Relaxed surfaces of N3Ti4In2 (P-3m1)

Miller indices refer to the conventional cell with roughly a = 3.0 Å, c = 14.8 Å. A slab's termination, or an adsorbate's site, needn't be the most stable one. Unless it was free, the lattice is the bulk crystal's, which may come from another functional.

A (0001) slab (2 In, 3 N and 4 Ti atoms), relaxed in r2SCAN:
9
Lattice="3.0552 0 0 -1.5276 2.6459 0 0 0 26.5534" pbc="T T F"
In 1.528 0.882 7.294
Ti 0 0 9.743
N 0 1.764 10.844
Ti 1.528 0.882 12.038
N 0 0 13.277
Ti 0 1.764 14.515
N 1.528 0.882 15.71
Ti 0 0 16.811
In 0 1.764 19.26
